Relaxed structures: Fm-3m Pt(111) on P63/mmc Ti3Al(10-10)

4 cells of Pt(111) on 1 of Ti3Al(10-10), with [1-21] along [0001]; the film is strained by +3.1% and −4.1% in the plane and +0.7% along its normal. The learned potential PET-MAD placed the film on the substrate, for up to three pairs of terminations. DFT then relaxed up to 6 Å on each side of the interface, with the rest of the substrate held and the rest of the film rigid, and the same atoms of each slab alone.

The interface (Al6Pt24Ti18), relaxed in r2SCAN+rVV10:
48
Lattice="4.6238 0 0 0 5.7405 0 0 0 40.32" pbc="T T F"
Ti 3.464 1.369 6.98
Ti 3.464 4.375 6.977
Al 1.153 2.872 7.638
Ti 1.155 0.001 7.763
Ti 3.466 2.871 9.279
Al 3.465 0.002 9.372
Ti 1.155 1.414 10.136
Ti 1.153 4.33 10.136
Ti 3.468 1.405 11.834
Ti 3.468 4.335 11.834
Al 1.156 0 12.645
Ti 1.156 2.87 12.68
Ti 3.468 0 14.268
Al 3.468 2.87 14.303
Ti 1.156 1.465 15.114
Ti 1.156 4.276 15.114
Ti 3.486 1.47 16.821
Ti 3.486 4.263 16.821
Al 1.179 2.867 17.606
Ti 1.179 5.737 17.639
Ti 3.5 2.865 19.274
Al 3.502 5.736 19.283
Ti 1.193 1.425 19.972
Ti 1.193 4.305 19.972
Pt 3.475 1.426 21.48
Pt 3.475 4.304 21.48
Pt 1.163 2.864 22.072
Pt 1.159 5.734 22.096
Pt 0.252 1.427 24.256
Pt 2.61 2.859 24.258
Pt 0.252 4.292 24.256
Pt 2.611 5.729 24.279
Pt 4.155 2.857 26.536
Pt 4.156 5.727 26.538
Pt 1.843 1.424 26.556
Pt 1.844 4.289 26.556
Pt 3.421 1.421 28.806
Pt 1.109 2.857 28.806
Pt 3.421 4.292 28.806
Pt 1.109 5.727 28.806
Pt 0.398 1.423 31.065
Pt 2.71 2.859 31.065
Pt 0.398 4.294 31.065
Pt 2.71 5.729 31.065
Pt 2.004 1.428 33.358
Pt 4.316 2.863 33.358
Pt 2.004 4.298 33.358
Pt 4.316 5.733 33.358

The strained slab of Fm-3m Pt(111) alone (Pt24), relaxed in r2SCAN+rVV10:
24
Lattice="4.6238 0 0 0 5.7405 0 0 0 25.6" pbc="T T F"
Pt 3.333 1.416 7.155
Pt 1.021 2.851 7.154
Pt 3.333 4.287 7.154
Pt 1.021 5.722 7.154
Pt 0.319 1.413 9.436
Pt 2.631 2.848 9.436
Pt 0.319 4.283 9.436
Pt 2.631 5.718 9.436
Pt 1.913 1.41 11.684
Pt 4.225 2.845 11.685
Pt 1.913 4.28 11.684
Pt 4.225 5.715 11.684
Pt 3.51 1.409 13.93
Pt 1.198 2.844 13.93
Pt 3.51 4.279 13.93
Pt 1.198 5.715 13.93
Pt 0.486 1.411 16.188
Pt 2.798 2.846 16.188
Pt 0.486 4.282 16.188
Pt 2.798 5.717 16.188
Pt 2.092 1.416 18.482
Pt 4.404 2.851 18.482
Pt 2.092 4.286 18.482
Pt 4.404 5.721 18.482

The interface (Al6Pt24Ti18), relaxed in r2SCAN+rVV10:
48
Lattice="4.6238 0 0 0 5.7405 0 0 0 40.32" pbc="T T F"
Ti 3.467 0.005 6.989
Al 3.466 2.874 7.028
Ti 1.154 1.465 7.842
Ti 1.161 4.28 7.842
Ti 3.465 1.438 9.478
Ti 3.468 4.302 9.48
Ti 1.156 0.003 10.337
Al 1.152 2.872 10.311
Ti 3.468 2.87 11.922
Al 3.468 0 11.956
Ti 1.156 1.405 12.768
Ti 1.156 4.335 12.768
Ti 3.468 1.405 14.459
Ti 3.468 4.335 14.459
Al 1.156 0 15.27
Ti 1.156 2.87 15.305
Al 3.466 2.869 16.958
Ti 3.457 5.739 16.963
Ti 1.151 1.519 17.666
Ti 1.151 4.221 17.667
Ti 3.532 1.456 19.538
Ti 3.532 4.272 19.538
Ti 1.272 5.737 19.867
Al 1.214 2.866 20.027
Pt 4.146 2.865 21.837
Pt 4.156 5.735 21.78
Pt 1.881 1.422 21.949
Pt 1.881 4.307 21.949
Pt 3.436 1.426 24.245
Pt 1.108 2.864 24.245
Pt 3.436 4.302 24.245
Pt 1.109 5.734 24.246
Pt 0.384 1.427 26.527
Pt 2.696 2.863 26.528
Pt 0.384 4.299 26.527
Pt 2.696 5.734 26.529
Pt 1.952 1.429 28.785
Pt 4.264 2.864 28.785
Pt 1.952 4.299 28.785
Pt 4.264 5.734 28.785
Pt 3.553 1.431 31.044
Pt 1.241 2.866 31.044
Pt 3.553 4.301 31.044
Pt 1.241 5.736 31.044
Pt 2.846 0 33.338
Pt 0.535 1.435 33.338
Pt 2.846 2.87 33.338
Pt 0.535 4.306 33.338
